Relaxed structures from a DFT study of interstitial O in amorphous In-Ga-Zn oxide (In:Ga:Zn = 1:2:1)

They can include metastable forms and reference structures, such as a clean host or a free molecule. Learned potentials proposed many of the starting structures, and made any amorphous part.

A periodic cell (Ga36In18O100Zn18), relaxed in r2SCAN:
172
Lattice="12.8074 0 0 0 12.8074 0 0 0 12.8074" pbc="T T T"
O 4.09 8.95 0.049
Ga 12.491 8.396 0.135
O 10.112 0.147 0.181
O 8.531 2.608 0.337
Ga 1.312 5.564 0.444
Zn 6.166 9.645 0.351
O 11.417 9.915 0.469
Ga 8.356 12.283 0.531
O 6.981 6.39 0.644
O 5.62 11.495 0.597
O 8.492 10.402 0.691
O 0.348 12.59 0.734
O 2.581 1.896 0.809
In 4.752 6.028 0.762
Ga 11.07 5.502 0.859
O 5.606 1.635 1.164
O 11.256 7.351 1.185
O 4.141 8.034 1.189
Zn 11.764 1.166 1.347
O 1.082 9.19 1.359
Ga 1.971 0.363 1.6
O 12.713 5.058 1.557
In 4.142 3.007 1.681
O 9.61 4.99 1.834
O 2.535 5.955 1.752
Ga 9.156 3.182 1.958
In 12.458 10.785 2.005
Zn 8.138 6.268 2.08
O 6.625 8.95 2.112
O 7.844 0.049 2.168
O 5.331 4.64 2.189
Ga 8.303 9.563 2.367
In 5.674 12.617 2.43
O 10.702 2.366 2.544
In 2.454 7.914 2.602
O 3.425 12.535 2.575
O 11.238 12.385 2.792
O 0.737 1.217 2.898
Ga 10.933 7.79 2.944
O 9.069 7.893 2.946
O 7.937 2.972 3.28
Zn 9.394 12.612 3.317
Zn 0.469 5.566 3.366
O 3.29 9.667 3.4
O 11.532 9.427 3.462
O 3.248 2.796 3.553
O 0.931 11.457 3.609
O 4.543 7.075 3.67
In 5.272 9.056 3.74
O 8.99 10.622 3.741
Ga 5.559 5.478 3.776
Ga 1.482 2.541 3.947
O 7.396 5.788 3.911
O 6.124 11.015 3.942
Ga 2.748 11.356 3.855
Ga 11.371 2.972 4.141
O 0.204 3.828 4.149
O 11.689 6.604 4.137
Ga 12.51 12.786 4.104
O 5.751 1.04 4.22
O 1.652 6.817 4.397
Ga 7.425 1.694 4.524
Zn 8.283 4.248 4.739
Zn 8.191 7.298 4.84
O 8.877 0.648 5.002
O 10.205 4.138 5.023
Ga 10.681 10.081 4.969
O 11.836 1.429 5.073
Zn 3.369 6.249 5.13
Ga 7.704 10.435 5.121
In 4.026 1.721 5.234
O 4.649 4.781 5.197
O 6.926 8.678 5.159
O 3.561 12.286 5.293
O 1.876 1.826 5.598
Ga 10.873 5.737 5.593
O 11.634 11.582 5.566
Zn 5.223 11.437 5.683
O 7.165 3.051 5.857
O 1.465 9.442 5.924
O 9.586 6.941 6.098
In 0.432 7.557 6.065
O 4.559 9.553 6.09
O 9.231 9.817 6.119
O 11.635 8.964 6.349
O 6.964 11.472 6.444
In 10.487 0.618 6.5
O 12.297 5.712 6.72
Ga 0.096 10.525 6.725
O 3.897 7.137 6.82
O 1.185 12.038 6.795
Ga 0.919 1.045 6.949
O 6.81 6.12 6.916
Ga 2.953 8.858 6.93
In 5.65 4.316 7
In 5.945 8.064 7.012
O 4.481 2.522 7.091
Zn 3.022 11.764 7.105
Ga 9.803 8.448 7.239
O 9.668 2.287 7.641
Zn 7.734 2.391 7.578
O 12.122 1.101 7.794
O 1.643 7.615 7.883
Ga 7.803 11.985 7.936
O 9.607 12.162 7.949
O 1.846 4.805 7.989
Zn 2.985 3.276 8.135
O 7.994 8.059 8.191
O 4.615 12.254 8.189
Ga 3.029 6.257 8.294
O 3.031 10.148 8.294
O 1.925 1.628 8.385
Ga 0.084 5.019 8.357
Ga 7.969 6.055 8.386
O 7.28 4.04 8.537
O 4.463 5.013 8.624
O 0.044 10.216 8.632
O 9.768 5.627 8.674
O 7.443 0.848 8.755
Zn 10.211 3.735 8.773
O 5.323 8.801 8.855
O 10.332 8.723 8.981
Ga 4.976 10.621 9.038
Zn 9.48 0.98 9.148
O 7.004 11.027 9.361
In 3.54 0.799 9.451
Zn 12.714 1.563 9.528
O 12.112 3.609 9.473
Ga 1.677 10.539 9.501
O 12.473 6.285 9.561
In 8.145 9.291 9.943
Ga 11.519 9.904 9.927
O 3.509 2.856 10.133
O 3.055 6.817 10.083
O 2.096 12.187 10.101
Zn 6.606 0.048 10.33
O 7.619 5.859 10.314
In 10.572 6.85 10.274
In 1.095 7.518 10.31
Ga 7.688 3.989 10.359
O 9.242 3.061 10.457
O 10.696 0.879 10.565
In 4.655 4.566 10.684
In 4.483 8.265 10.752
O 4.494 10.471 10.818
O 9.878 10.629 10.776
O 1.887 9.361 10.886
O 4.862 0.454 11.042
O 12.43 11.402 11.039
O 11.938 8.46 11.067
O 0.797 1.448 11.211
O 6.342 3.312 11.386
Ga 12.082 3.959 11.373
O 9.058 7.864 11.436
O 6.628 8.749 11.444
O 5.259 6.417 11.531
Ga 10.815 12.092 11.507
Ga 1.058 12.47 11.685
In 2.286 2.788 11.809
O 1.015 4.415 11.809
O 10.978 5.39 11.828
Ga 7.242 6.981 11.761
O 7.609 0.457 11.931
Ga 9.865 1.999 11.921
Ga 4.372 11.831 12.095
O 0.965 7.147 12.41
Zn 9.796 9.356 12.448
O 11.402 2.745 12.612
Ga 6.795 2.018 12.67
O 3.763 4.259 12.655
Zn 2.288 9.838 12.74
O 2.609 11.813 12.743

A periodic cell (Ga36In18O100Zn18), relaxed in HSE06:
172
Lattice="12.8074 0 0 0 12.8074 0 0 0 12.8074" pbc="T T T"
O 10.094 0.126 0.149
Ga 12.483 8.405 0.144
O 4.087 8.811 0.071
O 8.532 2.579 0.321
Zn 6.127 9.623 0.361
Ga 1.178 5.558 0.509
O 11.421 9.925 0.474
Ga 8.35 12.266 0.522
O 7.058 6.41 0.593
O 5.584 11.473 0.616
In 4.959 5.985 0.658
O 8.466 10.384 0.695
O 0.362 12.609 0.74
O 2.599 1.914 0.809
Ga 10.976 5.521 0.817
O 3.908 7.769 1.037
O 5.606 1.66 1.173
O 11.216 7.361 1.16
Zn 11.755 1.172 1.327
O 1.072 9.192 1.367
O 12.546 4.953 1.502
Ga 1.97 0.39 1.612
In 4.145 3.027 1.69
O 9.531 4.979 1.782
Ga 9.145 3.167 1.941
O 2.126 5.938 2.036
In 12.463 10.787 2.005
Zn 8.125 6.28 2.108
O 6.575 8.914 2.124
O 7.835 0.036 2.153
O 5.293 4.69 2.207
Ga 8.255 9.556 2.371
In 5.674 12.621 2.426
O 10.699 2.375 2.522
O 3.426 12.548 2.57
In 2.424 7.915 2.673
O 11.241 12.383 2.783
O 0.754 1.229 2.908
Ga 10.927 7.792 2.928
O 9.058 7.902 2.94
O 7.935 2.965 3.27
Zn 0.531 5.563 3.306
O 3.308 9.679 3.349
Zn 9.384 12.595 3.317
O 11.517 9.43 3.45
O 3.263 2.787 3.555
O 0.937 11.469 3.598
O 4.518 7.111 3.711
O 8.963 10.613 3.726
Ga 5.532 5.527 3.795
In 5.264 9.065 3.794
Ga 2.754 11.361 3.837
O 7.375 5.801 3.923
O 6.129 11.006 3.933
Ga 1.495 2.551 3.959
Ga 11.389 2.994 4.103
O 0.223 3.838 4.134
O 11.703 6.586 4.069
Ga 12.51 12.798 4.087
O 5.757 1.028 4.225
Ga 7.426 1.699 4.524
O 1.661 6.891 4.527
Zn 8.295 4.247 4.717
Zn 8.202 7.307 4.843
O 8.879 0.657 4.992
O 11.826 1.442 5.041
O 10.223 4.162 4.984
Ga 10.721 10.08 4.977
Ga 7.724 10.429 5.128
In 4.033 1.713 5.23
O 4.652 4.819 5.217
Zn 3.362 6.276 5.191
O 6.935 8.681 5.184
O 3.567 12.273 5.289
Ga 10.916 5.754 5.545
O 1.89 1.822 5.599
O 11.661 11.59 5.563
Zn 5.242 11.443 5.666
O 7.173 3.062 5.847
O 1.494 9.474 5.978
O 9.622 6.952 6.071
In 0.459 7.582 6.132
O 4.568 9.552 6.092
O 9.261 9.81 6.101
O 11.665 8.976 6.348
O 6.978 11.468 6.438
In 10.499 0.653 6.482
O 12.296 5.74 6.728
Ga 0.116 10.55 6.739
O 1.2 12.057 6.842
O 6.811 6.133 6.948
O 3.925 7.155 6.883
Ga 0.942 1.058 6.963
In 5.655 4.33 6.998
In 5.961 8.073 7.032
Ga 2.974 8.86 6.963
O 4.491 2.546 7.056
Zn 3.037 11.748 7.105
Ga 9.829 8.445 7.227
O 9.67 2.303 7.625
Zn 7.737 2.406 7.572
O 12.134 1.147 7.773
O 1.666 7.624 7.92
Ga 7.806 11.998 7.925
O 9.606 12.193 7.906
O 1.85 4.814 8.004
Zn 3.007 3.283 8.139
O 8.021 8.068 8.196
O 4.604 12.257 8.223
Ga 3.034 6.256 8.322
O 3.054 10.146 8.324
O 1.954 1.639 8.39
Ga 0.089 5.036 8.356
Ga 8 6.061 8.383
O 7.268 4.043 8.537
O 4.445 4.975 8.63
O 9.795 5.634 8.644
O 0.051 10.229 8.641
O 7.44 0.851 8.741
Zn 10.218 3.741 8.771
O 5.352 8.819 8.863
O 10.369 8.712 8.962
Zn 9.479 0.991 9.119
Ga 4.969 10.627 9.064
O 7.023 11.032 9.351
In 3.51 0.787 9.484
Zn 12.7 1.58 9.532
O 12.114 3.63 9.477
Ga 1.682 10.52 9.514
O 12.502 6.295 9.574
In 8.158 9.31 9.927
Ga 11.538 9.887 9.93
O 3.081 6.823 10.107
O 2.101 12.164 10.118
O 3.497 2.844 10.182
In 10.59 6.858 10.242
Zn 6.601 0.051 10.313
O 7.715 5.845 10.305
O 9.223 3.03 10.434
Ga 7.688 3.982 10.351
In 1.119 7.494 10.361
O 10.687 0.864 10.54
In 4.645 4.537 10.679
In 4.531 8.242 10.745
O 4.51 10.439 10.849
O 9.888 10.618 10.754
O 1.863 9.35 10.903
O 4.854 0.429 11.038
O 12.433 11.402 11.047
O 11.941 8.455 11.075
O 0.828 1.434 11.197
O 6.346 3.323 11.397
Ga 12.068 3.976 11.379
O 5.352 6.38 11.436
O 9.08 7.89 11.396
O 6.649 8.746 11.44
Ga 10.813 12.086 11.48
Ga 7.322 6.998 11.706
Ga 1.062 12.46 11.696
In 2.257 2.807 11.832
O 0.999 4.422 11.836
O 10.926 5.386 11.785
O 7.575 0.434 11.939
Ga 9.858 1.983 11.896
Ga 4.361 11.822 12.099
O 0.94 7.132 12.44
Zn 9.8 9.374 12.448
O 11.398 2.713 12.561
Ga 6.793 2.006 12.668
O 3.771 4.32 12.691
O 2.606 11.787 12.744
Zn 2.311 9.806 12.755

A periodic cell (Ga36In18O100Zn18, charge -1, net moment 1 μB), relaxed in r2SCAN:
172
Lattice="12.8074 0 0 0 12.8074 0 0 0 12.8074" pbc="T T T"
O 10.095 0.174 0.159
Ga 12.559 8.31 0.16
O 4.121 8.518 0.248
O 8.495 2.664 0.333
Ga 1.59 5.486 0.33
Zn 5.923 9.537 0.451
O 11.433 9.792 0.535
Ga 8.344 12.282 0.547
O 2.555 1.856 0.743
O 6.964 6.609 0.731
O 8.513 10.431 0.742
O 5.535 11.462 0.662
O 0.316 12.553 0.745
In 4.722 6.437 0.839
Ga 11.248 5.404 0.897
O 5.534 1.739 1.167
O 11.465 7.227 1.274
Zn 11.714 1.098 1.367
O 1.103 9.167 1.379
O 0.164 4.973 1.508
Ga 1.926 0.368 1.607
In 4.031 3.123 1.604
O 2.707 6.3 1.643
O 9.702 4.979 1.841
Ga 9.152 3.186 1.955
O 5.245 4.769 2.034
In 12.485 10.75 2.015
Zn 8.252 6.324 2.051
O 7.825 0.068 2.17
O 6.505 9.058 2.238
Ga 8.236 9.568 2.394
In 5.664 12.698 2.388
O 10.702 2.361 2.511
O 3.41 12.658 2.603
In 2.413 8.03 2.716
O 9.127 7.957 2.729
O 11.213 12.326 2.816
O 0.661 1.227 2.864
Ga 10.942 7.815 2.932
O 7.943 2.919 3.277
Zn 0.431 5.56 3.348
O 3.33 9.79 3.294
Zn 9.34 12.508 3.321
O 3.132 2.924 3.497
O 11.604 9.411 3.515
Ga 5.546 5.543 3.642
O 4.538 7.183 3.563
O 0.975 11.498 3.622
O 7.388 5.807 3.828
O 8.98 10.572 3.809
Ga 1.392 2.546 3.922
Ga 2.807 11.456 3.886
In 5.239 9.195 3.954
O 5.687 1.161 4.12
Ga 11.316 2.939 4.142
O 11.683 6.604 4.144
O 6.244 11.123 4.069
Ga 12.485 12.764 4.127
O 0.13 3.832 4.173
O 1.65 6.791 4.385
Zn 8.3 4.269 4.624
Ga 7.363 1.744 4.651
O 8.922 0.69 4.949
O 10.184 4.137 5.01
Ga 10.72 10.054 5.004
O 11.748 1.396 5.063
In 3.95 1.817 5.147
O 4.699 4.855 5.101
Zn 3.412 6.299 5.094
O 6.941 8.578 5.174
Ga 7.72 10.303 5.244
Zn 7.913 6.952 5.286
O 3.739 12.322 5.293
O 1.815 1.711 5.517
Ga 10.863 5.724 5.583
O 11.693 11.553 5.613
Zn 5.672 12.143 5.627
O 7.18 3.245 5.826
O 1.459 9.337 5.921
O 4.435 9.45 6.019
O 9.608 6.931 6.147
In 0.407 7.494 6.086
O 9.296 9.812 6.172
O 7.065 0.596 6.384
O 11.661 8.932 6.394
In 10.479 0.591 6.572
O 12.285 5.66 6.718
Ga 0.163 10.48 6.757
O 6.783 10.823 6.776
O 1.363 11.912 6.808
In 5.66 4.396 6.942
O 6.814 6.242 6.923
O 3.891 7.052 6.854
Ga 2.929 8.751 6.948
Ga 1.029 0.9 6.989
O 4.495 2.598 6.967
Zn 3.266 11.557 6.999
In 5.947 8.282 7.08
Ga 9.841 8.445 7.29
Zn 7.61 2.323 7.534
O 9.596 2.259 7.647
O 12.192 0.963 7.777
O 1.626 7.544 7.935
Ga 7.586 12.102 7.859
O 9.428 12.201 7.93
O 1.816 4.724 8.003
Zn 3.058 3.246 8.162
O 2.043 1.58 8.341
Ga 3.013 6.166 8.293
O 8.022 8.097 8.256
O 3.096 10.053 8.294
O 4.654 12.22 8.274
Ga 0.05 4.942 8.356
Ga 7.949 6.104 8.448
O 7.275 4.073 8.497
O 4.447 4.92 8.614
Zn 10.07 3.745 8.745
O 9.74 5.65 8.708
O 0.106 10.175 8.672
O 7.34 0.914 8.947
O 10.404 8.697 9.016
O 5.341 8.774 8.976
Ga 5.065 10.612 9.147
Zn 9.306 0.98 9.185
O 11.999 3.55 9.416
In 3.519 0.729 9.504
Ga 1.772 10.441 9.508
O 6.981 11.094 9.476
Zn 12.492 1.484 9.563
O 12.443 6.206 9.574
In 8.106 9.351 10.005
Ga 11.563 9.871 9.972
O 3.075 6.65 10.116
O 3.468 2.84 10.198
O 2.105 12.091 10.152
Ga 7.551 3.987 10.34
O 7.586 5.868 10.343
In 10.566 6.862 10.305
In 1.103 7.421 10.3
Zn 6.547 0.019 10.452
O 10.635 0.887 10.521
O 9.128 3.067 10.459
In 4.449 4.644 10.753
O 9.867 10.603 10.803
In 4.411 8.246 10.858
O 2.026 9.226 10.878
O 4.48 10.451 10.898
O 4.789 0.449 11.135
O 12.004 8.423 11.092
O 12.373 11.363 11.063
O 0.711 1.311 11.168
Ga 11.998 4.01 11.29
O 6.221 3.372 11.432
O 9.05 7.884 11.456
O 6.598 8.763 11.5
Ga 10.762 12.106 11.472
O 5.264 6.37 11.591
O 0.93 4.407 11.657
Ga 1.042 12.355 11.709
In 2.102 2.725 11.755
Ga 7.233 7.009 11.785
Ga 9.814 2.043 11.909
O 10.951 5.421 11.873
O 7.56 0.493 12.011
Ga 4.301 11.813 12.154
O 1.026 7.073 12.38
Zn 9.786 9.354 12.509
O 11.367 2.781 12.553
Ga 6.75 2.083 12.691
O 3.333 4.421 12.706
Zn 2.473 9.621 12.8
O 2.554 11.668 12.804

A periodic cell (Ga36In18O100Zn18, charge -1, net moment 1 μB), relaxed in HSE06:
172
Lattice="12.8074 0 0 0 12.8074 0 0 0 12.8074" pbc="T T T"
O 10.101 0.173 0.151
Ga 12.562 8.313 0.164
O 4.124 8.496 0.22
O 8.506 2.646 0.326
Ga 1.589 5.496 0.336
Zn 5.901 9.523 0.461
O 11.448 9.795 0.542
Ga 8.357 12.285 0.552
O 6.952 6.584 0.716
O 8.524 10.437 0.75
O 5.512 11.45 0.665
O 2.557 1.862 0.753
In 4.712 6.41 0.808
O 0.327 12.543 0.758
Ga 11.248 5.421 0.888
O 5.539 1.747 1.168
O 11.463 7.237 1.273
Zn 11.692 1.045 1.399
O 1.11 9.156 1.389
O 0.16 4.998 1.507
Ga 1.924 0.375 1.612
In 4.036 3.119 1.611
O 2.715 6.32 1.628
O 9.697 4.981 1.81
Ga 9.165 3.19 1.938
O 5.218 4.78 2.048
Zn 8.241 6.331 2.05
In 12.492 10.738 2.026
O 7.82 0.055 2.171
O 6.506 9.045 2.24
Ga 8.227 9.573 2.394
In 5.661 12.694 2.372
O 10.711 2.369 2.501
O 3.406 12.638 2.589
In 2.418 8.027 2.721
O 9.126 7.964 2.706
O 11.207 12.312 2.825
O 0.668 1.212 2.881
Ga 10.934 7.821 2.925
O 7.953 2.921 3.257
O 3.329 9.776 3.307
Zn 0.419 5.558 3.358
Zn 9.318 12.491 3.351
O 3.138 2.897 3.498
O 11.586 9.414 3.516
Ga 5.542 5.561 3.645
O 4.532 7.193 3.583
O 0.973 11.489 3.623
O 7.384 5.813 3.836
O 8.965 10.56 3.82
Ga 1.399 2.531 3.93
Ga 2.807 11.448 3.877
In 5.239 9.193 3.955
O 6.243 11.101 4.046
O 5.683 1.145 4.117
Ga 11.322 2.936 4.135
O 11.668 6.607 4.134
Ga 12.481 12.748 4.131
O 0.139 3.818 4.162
O 1.645 6.804 4.383
Ga 7.351 1.764 4.626
Zn 8.307 4.266 4.607
O 8.896 0.701 4.975
O 10.197 4.145 4.99
Ga 10.729 10.046 5.021
O 11.738 1.387 5.051
In 3.947 1.804 5.149
O 4.709 4.88 5.11
Zn 3.414 6.315 5.104
O 6.924 8.575 5.198
Zn 7.899 6.952 5.308
Ga 7.72 10.286 5.252
O 3.736 12.315 5.286
O 1.82 1.708 5.525
Ga 10.866 5.731 5.577
O 11.7 11.546 5.618
Zn 5.678 12.127 5.591
O 7.176 3.254 5.809
O 1.457 9.341 5.931
O 4.429 9.437 6.026
In 0.41 7.503 6.088
O 9.604 6.918 6.157
O 9.299 9.791 6.171
O 7.106 0.601 6.35
O 11.666 8.926 6.391
In 10.492 0.614 6.576
O 12.286 5.673 6.712
Ga 0.168 10.484 6.761
O 6.789 10.855 6.761
O 1.367 11.914 6.821
O 4.492 2.618 6.94
In 5.657 4.397 6.943
O 6.805 6.245 6.947
O 3.892 7.053 6.873
Ga 1.045 0.899 7.002
Ga 2.92 8.749 6.959
Zn 3.27 11.547 6.998
In 5.914 8.256 7.08
Ga 9.84 8.434 7.297
Zn 7.648 2.345 7.518
O 9.62 2.275 7.65
O 12.206 0.985 7.773
O 1.621 7.534 7.91
Ga 7.606 12.101 7.856
O 9.443 12.218 7.91
O 1.822 4.729 8.01
Zn 3.067 3.246 8.169
O 2.075 1.573 8.337
Ga 3.016 6.166 8.304
O 8.033 8.093 8.273
O 3.088 10.043 8.301
O 4.645 12.211 8.283
Ga 0.062 4.969 8.351
O 7.272 4.077 8.492
Ga 7.95 6.112 8.463
O 4.442 4.907 8.632
O 9.737 5.66 8.73
O 0.098 10.189 8.671
Zn 10.085 3.758 8.764
O 7.346 0.901 8.923
O 10.423 8.692 9.01
O 5.353 8.78 8.967
Ga 5.069 10.611 9.148
Zn 9.306 0.988 9.173
O 12.014 3.576 9.415
In 3.513 0.713 9.515
Ga 1.764 10.447 9.505
O 6.992 11.081 9.468
Zn 12.487 1.498 9.571
O 12.457 6.223 9.576
In 8.094 9.34 10.009
Ga 11.565 9.871 9.974
O 3.074 6.704 10.099
O 2.1 12.092 10.15
O 3.464 2.823 10.223
Ga 7.552 3.983 10.329
O 7.577 5.858 10.347
In 10.576 6.88 10.301
In 1.106 7.434 10.311
Zn 6.56 0.018 10.44
O 10.627 0.892 10.519
O 9.123 3.067 10.452
In 4.468 4.603 10.761
In 4.441 8.231 10.848
O 9.869 10.604 10.796
O 1.968 9.249 10.883
O 4.475 10.428 10.892
O 4.792 0.418 11.119
O 11.992 8.428 11.099
O 12.367 11.374 11.061
O 0.726 1.307 11.168
Ga 12.014 4.043 11.282
O 6.234 3.353 11.423
O 9.047 7.891 11.443
O 6.597 8.743 11.495
Ga 10.758 12.11 11.46
O 5.253 6.342 11.575
O 0.945 4.407 11.673
Ga 1.042 12.35 11.712
In 2.097 2.723 11.771
Ga 7.239 7 11.783
Ga 9.832 2.063 11.898
O 10.969 5.449 11.864
O 7.546 0.475 12.024
Ga 4.296 11.795 12.143
O 1.02 7.075 12.378
O 11.371 2.812 12.52
Zn 9.797 9.367 12.505
Ga 6.759 2.072 12.691
O 3.344 4.415 12.714
Zn 2.471 9.607 12.789
O 2.551 11.66 12.787

A periodic cell (Ga36In18O100Zn18, charge -2), relaxed in r2SCAN:
172
Lattice="12.8074 0 0 0 12.8074 0 0 0 12.8074" pbc="T T T"
O 10.113 0.172 0.168
Ga 12.553 8.293 0.153
O 4.122 8.525 0.25
Ga 1.594 5.486 0.317
O 8.509 2.652 0.356
Zn 5.926 9.553 0.448
O 11.435 9.775 0.534
Ga 8.362 12.28 0.552
O 2.566 1.847 0.734
O 6.979 6.621 0.736
O 8.52 10.427 0.732
O 5.531 11.468 0.668
O 0.324 12.553 0.741
Ga 11.245 5.369 0.895
In 4.737 6.455 0.86
O 5.534 1.734 1.157
O 11.468 7.202 1.266
Zn 11.718 1.074 1.383
O 1.104 9.155 1.37
O 0.174 4.964 1.496
Ga 1.939 0.362 1.607
In 4.038 3.115 1.604
O 2.71 6.302 1.63
O 9.702 4.951 1.843
Ga 9.136 3.151 2.006
O 5.252 4.764 2.024
In 12.496 10.738 2.008
Zn 8.265 6.305 2.058
O 7.838 0.041 2.174
O 6.517 9.07 2.228
Ga 8.248 9.578 2.394
In 5.687 12.71 2.401
O 10.731 2.356 2.51
O 3.426 12.641 2.59
In 2.41 8.025 2.71
O 9.131 7.956 2.713
O 11.249 12.314 2.807
O 0.702 1.207 2.876
Ga 10.944 7.801 2.919
O 7.919 2.861 3.304
Zn 0.43 5.54 3.343
O 3.342 9.773 3.285
Zn 9.373 12.558 3.326
O 3.149 2.916 3.496
O 4.559 7.166 3.536
O 11.611 9.394 3.503
Ga 5.567 5.518 3.64
O 0.992 11.468 3.613
O 7.407 5.775 3.831
O 8.994 10.587 3.804
Ga 1.413 2.532 3.943
In 5.254 9.184 3.945
Ga 2.823 11.443 3.874
O 5.709 1.176 4.107
O 11.679 6.586 4.129
O 6.248 11.117 4.088
Ga 12.51 12.736 4.132
Ga 11.327 2.893 4.162
O 0.139 3.815 4.165
O 1.651 6.786 4.376
Zn 8.291 4.197 4.635
Ga 7.404 1.626 4.796
O 9.098 0.811 4.88
O 10.195 4.109 5.01
Ga 10.708 10.052 4.977
O 11.876 1.39 5.098
O 4.707 4.853 5.099
Zn 3.424 6.3 5.082
O 6.963 8.568 5.147
In 4.002 1.824 5.155
Ga 7.72 10.312 5.24
Zn 7.904 6.923 5.295
O 3.719 12.307 5.287
O 1.865 1.748 5.552
Ga 10.86 5.707 5.568
O 11.697 11.531 5.592
Zn 5.643 12.12 5.666
O 7.165 3.234 5.857
O 1.462 9.337 5.92
O 4.444 9.428 6.001
O 9.609 6.916 6.143
In 0.414 7.491 6.088
O 9.299 9.793 6.152
O 6.9 0.596 6.445
O 11.663 8.919 6.383
In 10.447 0.615 6.533
O 12.284 5.658 6.706
Ga 0.153 10.482 6.741
O 3.863 7.046 6.843
O 6.787 10.759 6.803
O 1.331 11.936 6.79
O 6.8 6.261 6.932
Ga 2.94 8.752 6.941
Ga 0.989 0.928 6.968
O 4.452 2.635 6.987
In 5.658 4.4 6.955
Zn 3.226 11.592 7.006
In 5.998 8.351 7.082
Ga 9.851 8.438 7.276
Zn 7.546 2.285 7.571
O 9.563 2.261 7.657
O 12.155 0.956 7.777
Ga 7.526 12.179 7.805
O 1.614 7.554 7.949
O 9.387 12.201 7.885
O 1.807 4.74 8.014
Zn 3.015 3.245 8.157
Ga 0.037 4.949 8.348
Ga 3.016 6.175 8.298
O 8.02 8.105 8.259
O 3.078 10.065 8.276
O 4.615 12.227 8.285
O 1.974 1.587 8.37
O 7.267 4.089 8.516
Ga 7.933 6.104 8.453
O 4.452 4.944 8.632
Zn 10.042 3.742 8.74
O 9.73 5.658 8.706
O 0.095 10.187 8.662
O 7.375 0.933 9.029
O 10.404 8.704 9.005
O 5.314 8.783 8.969
Zn 9.331 0.938 9.165
Ga 5.053 10.625 9.155
O 11.993 3.556 9.399
In 3.497 0.745 9.504
Zn 12.522 1.497 9.544
Ga 1.762 10.445 9.499
O 6.951 11.109 9.467
O 12.429 6.209 9.57
In 8.095 9.383 9.988
Ga 11.558 9.878 9.965
O 3.071 6.665 10.122
O 2.094 12.093 10.149
O 3.457 2.845 10.194
In 10.551 6.871 10.297
In 1.095 7.428 10.284
Ga 7.553 3.999 10.354
O 7.581 5.884 10.352
Zn 6.545 0.014 10.472
O 10.632 0.911 10.529
O 9.151 3.134 10.493
In 4.451 4.644 10.758
O 9.865 10.619 10.792
In 4.414 8.245 10.86
O 2.003 9.236 10.873
O 4.462 10.45 10.905
O 4.774 0.45 11.134
O 11.995 8.426 11.084
O 12.367 11.366 11.062
O 0.706 1.313 11.172
Ga 11.995 4.034 11.265
O 6.227 3.379 11.449
O 9.043 7.905 11.442
O 6.592 8.774 11.494
Ga 10.762 12.124 11.464
O 0.932 4.418 11.633
O 5.26 6.373 11.607
Ga 1.039 12.356 11.71
In 2.093 2.729 11.759
Ga 7.237 7.027 11.789
Ga 9.827 2.077 11.911
O 10.955 5.442 11.868
O 7.559 0.484 12.031
Ga 4.299 11.819 12.161
O 1.028 7.073 12.366
O 11.38 2.817 12.547
Zn 9.79 9.361 12.497
Ga 6.767 2.083 12.701
O 3.324 4.41 12.703
Zn 2.471 9.62 12.789
O 2.55 11.663 12.802
